Relaxed structures from a DFT study of interstitial B at the coincidence interface of NiAl(110) with Ta-terminated WC-type TaN(0001)

They can include metastable forms and reference structures, such as a clean host or a free molecule. Learned potentials proposed many of the starting structures, and made any amorphous part.

A periodic cell (Al78BN60Ni78Ta80), relaxed in r2SCAN with the first 66 atoms held:
297
Lattice="-8.5906 8.0993 0 -5.7271 -12.149 0 -0.0582 0.4346 23.472" pbc="T T T"
Ni -6.718 -8.091 0.208
Ni -8.602 -3.862 0.227
Ni -9.191 -7.837 0.317
Ni -6.102 -4.305 0.259
Ni -3.56 -4.176 0.258
Ni -12.082 -3.805 0.308
Ni -11.728 -0.152 0.332
Ni -0.564 -0.095 0.284
Ni -8.913 0.208 0.302
Ni -9.167 4.173 0.252
Ni -5.968 4.305 0.345
Al -4.942 -9.923 0.364
Al -4.818 -6.424 0.356
Al -10.448 -5.653 0.384
Al -2.179 -2.166 0.442
Al -10.343 -2.115 0.378
Al -7.555 -1.764 0.414
Al -1.997 1.885 0.4
Al -10.459 2.085 0.374
Al -7.443 2.376 0.408
Al -7.668 6.096 0.378
Al -4.993 -2.033 0.492
Ni -3.462 -0.178 0.512
Ni -6.156 0.343 0.475
Al -4.598 2.141 0.517
Al -7.687 -6.005 0.758
N -4.347 -6.405 20.047
N -5.057 -9.253 20.054
N -7.192 -7.238 20.104
N -9.377 -5.212 20.108
N -6.496 -4.389 20.088
N -3.619 -3.574 20.053
N -11.529 -3.186 20.069
N -8.662 -2.391 20.101
N -5.774 -1.571 20.094
N -2.891 -0.736 20.09
N -10.801 -0.348 20.075
N -7.946 0.446 20.101
N -5.075 1.257 20.11
N -2.199 2.089 20.079
N -10.095 2.502 20.054
N -7.24 3.281 20.074
N -4.354 4.089 20.077
N -9.35 5.323 20.077
N -6.504 6.116 20.08
N -8.64 8.171 20.066
Ta -6.258 -10.439 21.516
Ta -8.389 -8.433 21.543
Ta -5.473 -7.631 21.539
Ta -10.57 -6.49 21.504
Ta -4.807 -4.744 21.475
Ta -12.706 -4.4 21.525
Ta -6.971 -2.798 21.55
Ta -4.045 -1.955 21.532
Ta -12.017 -1.556 21.528
Ta -1.183 -1.141 21.531
Ta -9.159 -0.771 21.541
Ta -11.3 1.288 21.519
Ta -8.502 2.066 21.524
Ta -5.632 2.887 21.543
Ta -10.563 4.123 21.522
Ta -7.689 4.861 21.549
Ta -7.681 -5.612 21.599
Ta -9.924 -3.611 21.555
Ta -6.274 0.002 21.598
Ta -3.388 0.92 21.597
Ni -3.378 -6.101 2.346
Ni -11.924 -1.97 2.344
Ni -6.3 -10.111 2.404
Al -4.815 -8.116 2.395
Ni -11.885 -5.94 2.376
Al -4.81 -4.052 2.411
Al -13.403 -3.988 2.357
Al -1.964 -4.04 2.37
Al -10.448 -3.923 2.405
Ni -8.967 -1.928 2.433
Al -1.955 -0.011 2.422
Al -10.433 0.055 2.375
Al -7.608 0.129 2.449
Ni -9.015 2.125 2.372
Al -7.604 4.181 2.373
Ni -9.118 6.117 2.377
Al -7.702 -8.07 2.471
Ni -6.168 -6.072 2.539
Al -7.593 -3.969 2.472
Ni -3.459 -2.009 2.502
Ni -6.231 -1.936 2.54
Al -4.81 0.067 2.512
Ni -3.341 2.05 2.519
Ni -6.155 2.141 2.489
Al -4.758 4.151 2.452
Ni -9.138 -5.989 2.579
Ni -11.938 -3.955 4.389
Ni -3.357 -3.972 4.414
Al -13.372 -1.961 4.391
Al -10.482 -1.961 4.422
Al -1.918 -1.976 4.437
Ni -11.903 0.045 4.389
Ni -0.49 0.045 4.407
Al -10.491 2.087 4.393
Ni -9.06 4.125 4.367
Ni -6.2 4.101 4.442
Al -7.629 6.144 4.403
Al -7.654 -10.066 4.468
Ni -9.111 -8.021 4.513
Ni -6.224 -8.034 4.454
Al -10.546 -5.994 4.521
Al -7.655 -6.016 4.518
Al -4.745 -6.031 4.462
Ni -9.07 -3.996 4.49
Ni -6.218 -4.02 4.488
Al -7.648 -1.968 4.527
Al -4.808 -1.967 4.522
Ni -3.366 0.043 4.492
Ni -9.05 0.069 4.461
Ni -6.229 0.075 4.533
Al -7.639 2.104 4.468
Al -4.784 2.088 4.52
Ni -6.217 -10.025 6.412
Al -4.754 -8.024 6.421
Ni -3.32 -5.995 6.439
Al -13.381 -3.974 6.404
Al -4.787 -3.976 6.448
Ni -11.929 -1.966 6.425
Al -10.497 0.054 6.445
Al -1.91 0.074 6.437
Al -10.477 4.116 6.409
Al -7.613 4.101 6.441
Ni -9.044 6.135 6.436
Al -7.655 -8.011 6.497
Ni -11.97 -5.989 6.519
Ni -6.201 -6.014 6.51
Al -10.528 -3.995 6.5
Al -7.649 -3.986 6.54
Ni -9.105 -1.984 6.532
Ni -3.324 -1.96 6.486
Al -7.658 0.049 6.542
Al -4.769 0.065 6.539
Ni -9.076 2.086 6.469
Ni -6.212 2.057 6.545
Ni -3.35 2.108 6.498
Al -4.807 4.116 6.547
Ni -9.101 -6.013 6.565
Ni -6.21 -1.951 6.552
Al -4.833 -10.022 8.386
Ni -3.366 -3.957 8.365
Ni -11.915 0.038 8.432
Ni -0.503 0.108 8.391
Ni -9.01 4.076 8.388
Al -7.63 -9.982 8.485
Ni -6.169 -7.949 8.457
Al -4.728 -5.974 8.479
Ni -12.068 -3.995 8.466
Ni -6.126 -3.956 8.54
Al -7.613 -1.971 8.54
Al -1.843 -1.934 8.475
Ni -9.156 -0.005 8.541
Ni -3.241 0.098 8.499
Al -7.687 2.014 8.547
Al -10.529 2.058 8.462
Al -7.671 6.087 8.532
Ni -9.05 -7.987 8.57
Al -10.574 -6.037 8.574
Al -7.626 -5.938 8.567
Ni -9.115 -3.995 8.568
Al -10.555 -2.039 8.58
Al -4.71 -1.898 8.551
Ni -6.191 0.078 8.593
Al -4.719 2.089 8.57
Ni -6.253 4.031 8.596
Al -10.513 4.101 10.184
Ni -6.225 -9.775 10.447
Al -4.641 -7.966 10.442
Ni -12.29 -2.174 10.45
Al -10.797 -4.16 10.517
Al -13.656 -4.099 10.462
Al -4.677 -3.665 10.543
Al -10.609 -0.131 10.534
Al -1.883 0.261 10.532
Al -7.482 -7.719 10.551
Ni -5.939 -5.85 10.587
Ni -3.434 -5.824 10.598
Al -7.581 -4.062 10.564
Ni -8.794 -2.028 10.623
Ni -6.257 -1.783 10.628
Al -4.621 -0.048 10.564
Al -7.769 0.218 10.587
Ni -6.006 1.907 10.61
Al -7.69 3.714 10.595
Al -4.749 4.138 10.582
Ni -9.205 -5.907 10.7
Ni -2.919 -1.861 10.688
Ni -9.573 2.001 10.744
Ni -3.194 2.263 10.658
Ni -8.991 5.821 10.696
Ni -6.442 5.98 10.711
B -10.546 -2.166 11.394
Ta -6.281 -10.519 12.82
Ta -10.549 4.105 12.817
Ta -8.502 -8.458 12.911
Ta -5.652 -7.631 12.886
Ta -10.553 -6.398 12.906
Ta -7.673 -5.672 12.883
Ta -4.847 -4.867 12.915
Ta -12.649 -4.384 12.901
Ta -9.73 -3.588 12.922
Ta -6.959 -2.771 12.899
Ta -4.179 -1.997 12.862
Ta -12.045 -1.479 12.91
Ta -1.234 -1.181 12.872
Ta -9.129 -0.731 12.894
Ta -6.265 0.061 12.897
Ta -3.424 0.858 12.893
Ta -11.258 1.299 12.881
Ta -8.32 2.077 12.884
Ta -5.566 2.91 12.907
Ta -7.666 4.975 12.949
N -5.1 -9.266 14.346
N -3.646 -3.591 14.317
N -11.482 -3.159 14.345
N -2.929 -0.768 14.326
N -10.794 -0.346 14.347
N -2.223 2.069 14.336
N -10.055 2.479 14.318
N -9.357 5.328 14.335
N -8.642 8.151 14.33
N -7.24 -7.246 14.37
N -4.357 -6.437 14.352
N -9.348 -5.221 14.369
N -6.502 -4.413 14.351
N -8.632 -2.354 14.362
N -5.791 -1.569 14.355
N -7.919 0.46 14.364
N -5.067 1.27 14.355
N -7.207 3.315 14.377
N -4.366 4.12 14.377
N -6.483 6.15 14.372
Ta -10.555 4.107 15.739
Ta -6.267 -10.477 15.754
Ta -8.415 -8.454 15.782
Ta -5.552 -7.643 15.769
Ta -10.555 -6.417 15.789
Ta -7.695 -5.613 15.783
Ta -4.829 -4.805 15.766
Ta -12.699 -4.386 15.769
Ta -9.836 -3.582 15.785
Ta -6.975 -2.779 15.781
Ta -4.112 -1.971 15.76
Ta -11.991 -1.56 15.772
Ta -1.253 -1.157 15.758
Ta -9.12 -0.747 15.779
Ta -6.26 0.056 15.782
Ta -3.4 0.86 15.773
Ta -11.271 1.275 15.76
Ta -8.407 2.086 15.773
Ta -5.547 2.893 15.787
Ta -7.693 4.922 15.786
N -5.072 -9.258 17.204
N -7.219 -7.232 17.223
N -4.352 -6.425 17.202
N -9.358 -5.208 17.229
N -6.504 -4.401 17.221
N -3.63 -3.583 17.198
N -11.509 -3.181 17.214
N -8.645 -2.372 17.225
N -5.781 -1.564 17.221
N -2.919 -0.752 17.212
N -10.792 -0.347 17.211
N -7.929 0.459 17.223
N -5.066 1.266 17.228
N -2.205 2.077 17.214
N -10.079 2.491 17.198
N -7.216 3.292 17.224
N -4.354 4.099 17.227
N -9.366 5.323 17.205
N -6.499 6.135 17.221
N -8.647 8.159 17.202
Ta -6.26 -10.467 18.645
Ta -4.829 -4.796 18.637
Ta -11.989 -1.56 18.649
Ta -11.273 1.277 18.642
Ta -10.554 4.115 18.636
Ta -8.408 -8.448 18.664
Ta -5.545 -7.63 18.65
Ta -10.557 -6.428 18.662
Ta -7.693 -5.613 18.684
Ta -12.705 -4.399 18.651
Ta -9.842 -3.591 18.668
Ta -6.98 -2.778 18.669
Ta -4.109 -1.958 18.655
Ta -1.247 -1.151 18.652
Ta -9.126 -0.758 18.664
Ta -6.26 0.051 18.679
Ta -3.397 0.867 18.673
Ta -8.413 2.076 18.656
Ta -5.548 2.879 18.67
Ta -7.695 4.915 18.659

A periodic cell (Al78BN60Ni78Ta80), relaxed in r2SCAN with the first 66 atoms held:
297
Lattice="-8.5906 8.0993 0 -5.7271 -12.149 0 -0.0582 0.4346 23.472" pbc="T T T"
Ni -6.718 -8.091 0.208
Ni -8.602 -3.862 0.227
Ni -9.191 -7.837 0.317
Ni -6.102 -4.305 0.259
Ni -3.56 -4.176 0.258
Ni -12.082 -3.805 0.308
Ni -11.728 -0.152 0.332
Ni -0.564 -0.095 0.284
Ni -8.913 0.208 0.302
Ni -9.167 4.173 0.252
Ni -5.968 4.305 0.345
Al -4.942 -9.923 0.364
Al -4.818 -6.424 0.356
Al -10.448 -5.653 0.384
Al -2.179 -2.166 0.442
Al -10.343 -2.115 0.378
Al -7.555 -1.764 0.414
Al -1.997 1.885 0.4
Al -10.459 2.085 0.374
Al -7.443 2.376 0.408
Al -7.668 6.096 0.378
Al -4.993 -2.033 0.492
Ni -3.462 -0.178 0.512
Ni -6.156 0.343 0.475
Al -4.598 2.141 0.517
Al -7.687 -6.005 0.758
N -4.347 -6.405 20.047
N -5.057 -9.253 20.054
N -7.192 -7.238 20.104
N -9.377 -5.212 20.108
N -6.496 -4.389 20.088
N -3.619 -3.574 20.053
N -11.529 -3.186 20.069
N -8.662 -2.391 20.101
N -5.774 -1.571 20.094
N -2.891 -0.736 20.09
N -10.801 -0.348 20.075
N -7.946 0.446 20.101
N -5.075 1.257 20.11
N -2.199 2.089 20.079
N -10.095 2.502 20.054
N -7.24 3.281 20.074
N -4.354 4.089 20.077
N -9.35 5.323 20.077
N -6.504 6.116 20.08
N -8.64 8.171 20.066
Ta -6.258 -10.439 21.516
Ta -8.389 -8.433 21.543
Ta -5.473 -7.631 21.539
Ta -10.57 -6.49 21.504
Ta -4.807 -4.744 21.475
Ta -12.706 -4.4 21.525
Ta -6.971 -2.798 21.55
Ta -4.045 -1.955 21.532
Ta -12.017 -1.556 21.528
Ta -1.183 -1.141 21.531
Ta -9.159 -0.771 21.541
Ta -11.3 1.288 21.519
Ta -8.502 2.066 21.524
Ta -5.632 2.887 21.543
Ta -10.563 4.123 21.522
Ta -7.689 4.861 21.549
Ta -7.681 -5.612 21.599
Ta -9.924 -3.611 21.555
Ta -6.274 0.002 21.598
Ta -3.388 0.92 21.597
Ni -3.387 -6.105 2.341
Ni -11.936 -1.97 2.339
Ni -6.308 -10.111 2.411
Al -4.827 -8.117 2.392
Ni -11.889 -5.938 2.377
Al -13.414 -3.989 2.357
Al -4.816 -4.049 2.408
Al -1.978 -4.039 2.367
Al -10.451 -3.921 2.402
Ni -8.968 -1.924 2.425
Al -1.962 -0.008 2.43
Al -10.441 0.054 2.367
Al -7.609 0.137 2.444
Ni -9.027 2.125 2.364
Al -7.612 4.183 2.374
Ni -9.132 6.114 2.377
Al -7.703 -8.068 2.475
Ni -6.17 -6.069 2.534
Al -7.591 -3.963 2.466
Ni -3.468 -2.008 2.508
Ni -6.229 -1.923 2.539
Al -4.808 0.076 2.517
Ni -6.154 2.148 2.489
Ni -3.34 2.056 2.529
Al -4.758 4.155 2.455
Ni -9.136 -5.987 2.577
Al -4.795 -10.058 4.395
Ni -11.951 -3.951 4.38
Ni -3.38 -3.963 4.417
Al -10.49 -1.959 4.401
Al -1.936 -1.963 4.444
Ni -11.92 0.048 4.375
Ni -9.064 0.075 4.44
Ni -0.502 0.051 4.42
Al -10.51 2.096 4.384
Al -7.662 2.118 4.45
Ni -9.089 4.133 4.361
Ni -6.207 4.111 4.442
Al -7.645 6.149 4.4
Al -7.652 -10.059 4.494
Ni -9.1 -8.019 4.525
Ni -6.229 -8.029 4.461
Al -10.547 -5.992 4.512
Al -7.652 -6.013 4.52
Al -4.759 -6.025 4.461
Ni -9.063 -3.994 4.477
Ni -6.219 -4.01 4.484
Al -7.649 -1.958 4.513
Al -4.825 -1.951 4.535
Ni -6.237 0.095 4.529
Ni -3.374 0.056 4.515
Al -4.783 2.099 4.53
Al -4.751 -8.019 6.422
Ni -3.342 -5.961 6.428
Al -13.379 -3.967 6.41
Ni -11.925 -1.966 6.405
Al -10.516 0.074 6.415
Al -10.513 4.142 6.408
Al -7.654 4.121 6.419
Ni -9.068 6.167 6.445
Ni -6.203 -10.019 6.458
Al -7.639 -8.014 6.529
Ni -11.98 -5.99 6.497
Ni -6.204 -6.011 6.52
Al -10.52 -4 6.461
Al -7.658 -3.985 6.539
Al -4.821 -3.954 6.464
Ni -9.103 -1.974 6.488
Ni -3.355 -1.931 6.504
Al -7.691 0.064 6.52
Al -1.922 0.098 6.464
Ni -9.111 2.106 6.452
Ni -6.269 2.072 6.513
Ni -3.34 2.122 6.537
Al -4.824 4.117 6.533
Ni -9.096 -6.018 6.556
Ni -6.255 -1.934 6.57
Al -4.801 0.083 6.551
Ni -11.996 -4.032 8.432
Ni -3.409 -3.915 8.38
Al -13.314 -1.95 8.425
Ni -11.903 0.064 8.409
Ni -0.492 0.123 8.412
Ni -9.062 4.118 8.37
Ni -6.095 -7.987 8.487
Al -10.577 -6.075 8.547
Al -4.75 -5.944 8.496
Al -10.525 -2.022 8.482
Al -1.879 -1.894 8.475
Ni -9.191 0.034 8.496
Ni -3.271 0.141 8.528
Al -7.748 2.038 8.536
Al -10.565 2.099 8.467
Al -4.848 2.087 8.494
Al -7.691 6.117 8.512
Al -7.598 -9.958 8.599
Ni -9.089 -8.017 8.558
Al -7.624 -5.974 8.568
Ni -9.143 -4.025 8.553
Ni -6.185 -3.92 8.573
Al -7.717 -1.972 8.58
Al -4.761 -1.866 8.559
Ni -6.297 0.051 8.587
Ni -6.33 4.061 8.552
Al -10.546 4.181 10.19
Al -13.532 -4.014 10.42
Ni -5.851 -9.789 10.526
Al -4.53 -7.879 10.475
Al -7.43 -7.825 10.523
Al -10.725 -4.297 10.519
Ni -11.887 -2.249 10.469
Al -10.568 -0.118 10.533
Al -1.827 0.276 10.524
Ni -3.647 2.146 10.529
Al -4.859 4.178 10.549
Ni -6.02 -5.827 10.603
Ni -3.48 -5.711 10.619
Al -7.69 -4.018 10.569
Al -4.752 -3.598 10.572
Ni -6.4 -1.765 10.642
Al -4.705 -0.056 10.581
Al -7.857 0.191 10.575
Ni -6.174 1.927 10.565
Al -7.772 3.774 10.564
Ni -9.064 -6.035 10.675
Ni -9.179 -2.118 10.668
Ni -2.935 -1.785 10.712
Ni -9.613 2.064 10.746
Ni -9.022 5.932 10.678
Ni -6.519 5.978 10.684
B -7.662 -9.863 11.374
Ta -11.989 -1.508 12.826
Ta -10.55 4.107 12.82
Ta -6.229 -10.53 12.93
Ta -8.478 -8.447 12.937
Ta -5.613 -7.655 12.907
Ta -10.554 -6.396 12.887
Ta -7.673 -5.674 12.884
Ta -4.837 -4.873 12.921
Ta -12.621 -4.4 12.886
Ta -9.773 -3.555 12.893
Ta -6.973 -2.778 12.902
Ta -4.185 -1.979 12.872
Ta -1.235 -1.18 12.898
Ta -9.116 -0.721 12.907
Ta -6.278 0.076 12.894
Ta -3.352 0.881 12.871
Ta -11.251 1.287 12.868
Ta -8.328 2.089 12.872
Ta -5.55 2.901 12.895
Ta -7.664 4.971 12.94
N -4.355 -6.444 14.348
N -9.341 -5.204 14.346
N -3.647 -3.591 14.315
N -11.475 -3.164 14.331
N -2.927 -0.767 14.333
N -10.784 -0.34 14.341
N -5.055 1.277 14.348
N -10.054 2.481 14.312
N -9.355 5.327 14.339
N -5.064 -9.27 14.357
N -7.231 -7.247 14.378
N -6.5 -4.411 14.351
N -8.633 -2.359 14.359
N -5.794 -1.562 14.354
N -7.913 0.467 14.363
N -2.2 2.069 14.371
N -7.2 3.312 14.364
N -4.376 4.122 14.377
N -6.472 6.142 14.364
N -8.628 8.129 14.369
Ta -10.553 4.106 15.739
Ta -6.254 -10.48 15.785
Ta -8.412 -8.451 15.793
Ta -5.544 -7.645 15.774
Ta -10.549 -6.415 15.781
Ta -7.691 -5.613 15.783
Ta -4.827 -4.806 15.767
Ta -12.692 -4.391 15.769
Ta -9.83 -3.581 15.772
Ta -6.972 -2.778 15.781
Ta -4.111 -1.97 15.762
Ta -11.979 -1.561 15.755
Ta -1.249 -1.161 15.769
Ta -9.117 -0.747 15.777
Ta -6.254 0.059 15.78
Ta -3.396 0.862 15.776
Ta -11.266 1.273 15.756
Ta -8.402 2.088 15.768
Ta -5.541 2.893 15.781
Ta -7.688 4.92 15.782
N -5.06 -9.257 17.211
N -7.214 -7.231 17.228
N -4.348 -6.425 17.203
N -9.355 -5.206 17.225
N -6.502 -4.4 17.22
N -3.629 -3.584 17.198
N -11.503 -3.18 17.21
N -8.642 -2.372 17.223
N -5.78 -1.563 17.222
N -2.918 -0.752 17.216
N -10.79 -0.347 17.207
N -7.925 0.46 17.221
N -5.063 1.266 17.227
N -2.205 2.077 17.224
N -10.076 2.49 17.196
N -7.212 3.292 17.22
N -4.352 4.101 17.226
N -9.363 5.32 17.206
N -6.495 6.132 17.218
N -8.639 8.154 17.214
Ta -4.828 -4.796 18.637
Ta -11.985 -1.56 18.647
Ta -11.271 1.277 18.64
Ta -10.553 4.114 18.636
Ta -6.257 -10.467 18.652
Ta -8.407 -8.447 18.668
Ta -5.542 -7.63 18.652
Ta -10.555 -6.428 18.659
Ta -7.692 -5.613 18.683
Ta -12.701 -4.4 18.651
Ta -9.84 -3.591 18.665
Ta -6.979 -2.777 18.668
Ta -4.108 -1.958 18.656
Ta -1.245 -1.152 18.655
Ta -9.124 -0.758 18.663
Ta -6.259 0.051 18.678
Ta -3.396 0.867 18.675
Ta -8.412 2.076 18.654
Ta -5.547 2.88 18.668
Ta -7.693 4.914 18.657

A periodic cell (Al78BN60Ni78Ta80), relaxed in r2SCAN with the first 66 atoms held:
297
Lattice="-8.5906 8.0993 0 -5.7271 -12.149 0 -0.0582 0.4346 23.472" pbc="T T T"
Ni -6.718 -8.091 0.208
Ni -8.602 -3.862 0.227
Ni -9.191 -7.837 0.317
Ni -6.102 -4.305 0.259
Ni -3.56 -4.176 0.258
Ni -12.082 -3.805 0.308
Ni -11.728 -0.152 0.332
Ni -0.564 -0.095 0.284
Ni -8.913 0.208 0.302
Ni -9.167 4.173 0.252
Ni -5.968 4.305 0.345
Al -4.942 -9.923 0.364
Al -4.818 -6.424 0.356
Al -10.448 -5.653 0.384
Al -2.179 -2.166 0.442
Al -10.343 -2.115 0.378
Al -7.555 -1.764 0.414
Al -1.997 1.885 0.4
Al -10.459 2.085 0.374
Al -7.443 2.376 0.408
Al -7.668 6.096 0.378
Al -4.993 -2.033 0.492
Ni -3.462 -0.178 0.512
Ni -6.156 0.343 0.475
Al -4.598 2.141 0.517
Al -7.687 -6.005 0.758
N -4.347 -6.405 20.047
N -5.057 -9.253 20.054
N -7.192 -7.238 20.104
N -9.377 -5.212 20.108
N -6.496 -4.389 20.088
N -3.619 -3.574 20.053
N -11.529 -3.186 20.069
N -8.662 -2.391 20.101
N -5.774 -1.571 20.094
N -2.891 -0.736 20.09
N -10.801 -0.348 20.075
N -7.946 0.446 20.101
N -5.075 1.257 20.11
N -2.199 2.089 20.079
N -10.095 2.502 20.054
N -7.24 3.281 20.074
N -4.354 4.089 20.077
N -9.35 5.323 20.077
N -6.504 6.116 20.08
N -8.64 8.171 20.066
Ta -6.258 -10.439 21.516
Ta -8.389 -8.433 21.543
Ta -5.473 -7.631 21.539
Ta -10.57 -6.49 21.504
Ta -4.807 -4.744 21.475
Ta -12.706 -4.4 21.525
Ta -6.971 -2.798 21.55
Ta -4.045 -1.955 21.532
Ta -12.017 -1.556 21.528
Ta -1.183 -1.141 21.531
Ta -9.159 -0.771 21.541
Ta -11.3 1.288 21.519
Ta -8.502 2.066 21.524
Ta -5.632 2.887 21.543
Ta -10.563 4.123 21.522
Ta -7.689 4.861 21.549
Ta -7.681 -5.612 21.599
Ta -9.924 -3.611 21.555
Ta -6.274 0.002 21.598
Ta -3.388 0.92 21.597
Ni -3.375 -6.113 2.341
Ni -11.917 -1.974 2.334
Ni -6.297 -10.119 2.406
Al -4.812 -8.123 2.391
Ni -11.869 -5.942 2.373
Al -4.804 -4.059 2.41
Al -13.397 -3.996 2.354
Al -1.961 -4.045 2.372
Al -10.427 -3.926 2.394
Ni -8.953 -1.928 2.425
Al -1.949 -0.017 2.426
Al -10.423 0.05 2.366
Al -7.593 0.129 2.448
Ni -9.006 2.121 2.372
Al -7.59 4.177 2.373
Ni -9.113 6.109 2.38
Al -7.692 -8.079 2.472
Ni -6.164 -6.079 2.536
Al -7.575 -3.972 2.468
Ni -3.456 -2.016 2.505
Ni -6.219 -1.936 2.54
Al -4.799 0.065 2.517
Ni -3.331 2.043 2.528
Ni -6.138 2.14 2.496
Al -4.742 4.147 2.454
Ni -9.119 -5.995 2.583
Ni -11.909 -3.971 4.365
Ni -3.363 -3.972 4.419
Al -13.353 -1.98 4.378
Al -10.465 -1.97 4.4
Al -1.907 -1.987 4.435
Ni -11.896 0.034 4.371
Ni -0.475 0.028 4.41
Ni -9.033 0.067 4.448
Al -10.488 2.082 4.38
Ni -9.042 4.112 4.366
Ni -6.171 4.094 4.446
Al -7.604 6.13 4.396
Al -7.635 -10.083 4.489
Ni -6.211 -8.055 4.453
Ni -9.079 -8.04 4.526
Al -10.515 -6.013 4.522
Al -7.633 -6.032 4.528
Al -4.739 -6.042 4.457
Ni -9.041 -4.003 4.475
Ni -6.204 -4.029 4.496
Al -7.63 -1.973 4.517
Al -4.804 -1.973 4.532
Ni -3.353 0.031 4.508
Ni -6.207 0.072 4.542
Al -7.617 2.095 4.467
Al -4.76 2.077 4.542
Ni -6.149 -10.059 6.42
Al -4.723 -8.043 6.416
Ni -3.317 -5.991 6.423
Al -13.332 -4.008 6.384
Ni -11.899 -1.989 6.397
Al -10.494 0.047 6.415
Al -1.878 0.055 6.441
Ni -9.076 2.075 6.442
Al -10.479 4.107 6.389
Al -7.587 4.076 6.425
Ni -9.016 6.112 6.422
Al -7.609 -8.044 6.52
Ni -11.927 -6.036 6.515
Ni -6.172 -6.034 6.522
Al -10.488 -4.024 6.465
Al -7.632 -4.01 6.548
Al -4.788 -3.984 6.471
Ni -9.078 -1.992 6.493
Ni -3.315 -1.973 6.49
Al -7.647 0.038 6.534
Ni -3.325 2.079 6.548
Ni -9.061 -6.047 6.579
Ni -6.224 -1.971 6.562
Al -4.755 0.047 6.564
Ni -6.188 2.031 6.576
Al -4.761 4.076 6.565
Ni -9.022 4.091 8.327
Ni -11.98 -4.056 8.42
Ni -3.338 -3.954 8.38
Al -13.304 -1.974 8.42
Ni -11.888 0.021 8.428
Ni -0.425 0.044 8.372
Al -10.524 2.056 8.445
Al -7.498 -10.028 8.472
Ni -6.069 -7.983 8.47
Al -4.701 -5.969 8.496
Al -10.507 -2.06 8.49
Al -4.713 -1.918 8.536
Al -1.823 -1.944 8.462
Ni -9.168 -0.022 8.483
Ni -3.2 0.064 8.507
Al -7.734 1.999 8.528
Al -7.628 6.059 8.515
Ni -8.983 -8.056 8.617
Al -10.534 -6.118 8.569
Al -7.58 -5.983 8.583
Ni -9.11 -4.059 8.564
Ni -6.14 -3.947 8.596
Al -7.673 -2.008 8.575
Ni -6.208 0.038 8.606
Ni -6.233 3.99 8.565
Al -4.698 2.036 8.674
Al -10.435 4.13 10.184
Al -13.497 -4.018 10.397
Ni -5.981 -9.789 10.481
Al -4.524 -7.93 10.489
Al -10.717 -4.255 10.496
Ni -11.927 -2.228 10.46
Al -10.551 -0.131 10.541
Al -1.75 0.209 10.521
Al -7.72 3.835 10.537
Al -7.345 -7.752 10.58
Ni -5.896 -5.821 10.612
Ni -3.338 -5.783 10.579
Al -7.655 -4.07 10.579
Al -4.622 -3.654 10.559
Ni -6.311 -1.848 10.624
Al -4.622 -0.139 10.551
Al -7.844 0.017 10.562
Ni -6.406 1.871 10.56
Ni -2.832 2.289 10.615
Al -4.759 4.042 10.592
Ni -9.16 -6.048 10.701
Ni -9.154 -2.16 10.665
Ni -2.874 -1.846 10.7
Ni -9.416 1.995 10.657
Ni -6.409 5.942 10.692
Ni -8.955 5.953 10.68
B -4.613 1.907 11.339
Ta -6.299 -10.518 12.825
Ta -12.009 -1.507 12.827
Ta -10.587 4.112 12.815
Ta -8.519 -8.473 12.898
Ta -5.637 -7.645 12.902
Ta -10.573 -6.406 12.898
Ta -7.689 -5.68 12.883
Ta -4.864 -4.867 12.919
Ta -12.646 -4.392 12.878
Ta -9.787 -3.558 12.896
Ta -6.99 -2.762 12.894
Ta -4.188 -1.987 12.874
Ta -1.252 -1.187 12.895
Ta -9.126 -0.717 12.915
Ta -6.262 0.106 12.872
Ta -3.4 0.848 12.914
Ta -11.27 1.28 12.861
Ta -8.347 2.109 12.885
Ta -5.623 2.954 13.004
Ta -7.695 4.987 12.953
N -5.088 -9.272 14.324
N -4.366 -6.441 14.348
N -9.358 -5.205 14.348
N -6.518 -4.407 14.346
N -3.664 -3.59 14.318
N -11.493 -3.162 14.329
N -5.808 -1.555 14.347
N -2.943 -0.779 14.348
N -10.802 -0.34 14.337
N -2.231 2.076 14.347
N -10.075 2.485 14.316
N -9.376 5.332 14.347
N -8.651 8.15 14.329
N -7.255 -7.254 14.358
N -8.649 -2.357 14.358
N -7.925 0.473 14.361
N -5.075 1.284 14.374
N -7.253 3.322 14.41
N -4.38 4.124 14.395
N -6.494 6.149 14.369
Ta -11.995 -1.559 15.748
Ta -10.569 4.108 15.742
Ta -6.27 -10.475 15.752
Ta -8.423 -8.45 15.783
Ta -5.558 -7.646 15.764
Ta -10.563 -6.41 15.79
Ta -7.705 -5.612 15.778
Ta -4.841 -4.806 15.766
Ta -12.708 -4.383 15.762
Ta -9.844 -3.579 15.772
Ta -6.985 -2.777 15.777
Ta -4.126 -1.969 15.765
Ta -1.264 -1.154 15.767
Ta -9.13 -0.746 15.778
Ta -6.269 0.061 15.781
Ta -3.409 0.863 15.786
Ta -11.281 1.274 15.754
Ta -8.423 2.088 15.778
Ta -5.56 2.898 15.816
Ta -7.708 4.928 15.795
N -5.073 -9.258 17.199
N -7.224 -7.231 17.221
N -4.359 -6.426 17.2
N -9.363 -5.204 17.225
N -6.512 -4.4 17.218
N -3.64 -3.583 17.198
N -11.514 -3.178 17.207
N -8.651 -2.372 17.223
N -5.79 -1.562 17.221
N -2.926 -0.75 17.218
N -10.801 -0.347 17.205
N -7.936 0.46 17.224
N -5.074 1.265 17.236
N -2.21 2.08 17.217
N -10.089 2.491 17.199
N -7.228 3.296 17.233
N -4.357 4.105 17.234
N -9.376 5.325 17.209
N -6.505 6.139 17.22
N -8.65 8.161 17.203
Ta -6.262 -10.466 18.644
Ta -5.548 -7.63 18.648
Ta -4.833 -4.796 18.636
Ta -12.707 -4.396 18.649
Ta -11.991 -1.56 18.643
Ta -11.278 1.277 18.64
Ta -10.56 4.115 18.637
Ta -8.41 -8.447 18.666
Ta -10.56 -6.425 18.662
Ta -7.696 -5.613 18.682
Ta -9.845 -3.59 18.665
Ta -6.984 -2.778 18.668
Ta -4.114 -1.958 18.657
Ta -1.25 -1.149 18.654
Ta -9.13 -0.758 18.663
Ta -6.265 0.051 18.68
Ta -3.399 0.869 18.677
Ta -8.418 2.076 18.659
Ta -5.552 2.881 18.677
Ta -7.699 4.918 18.662
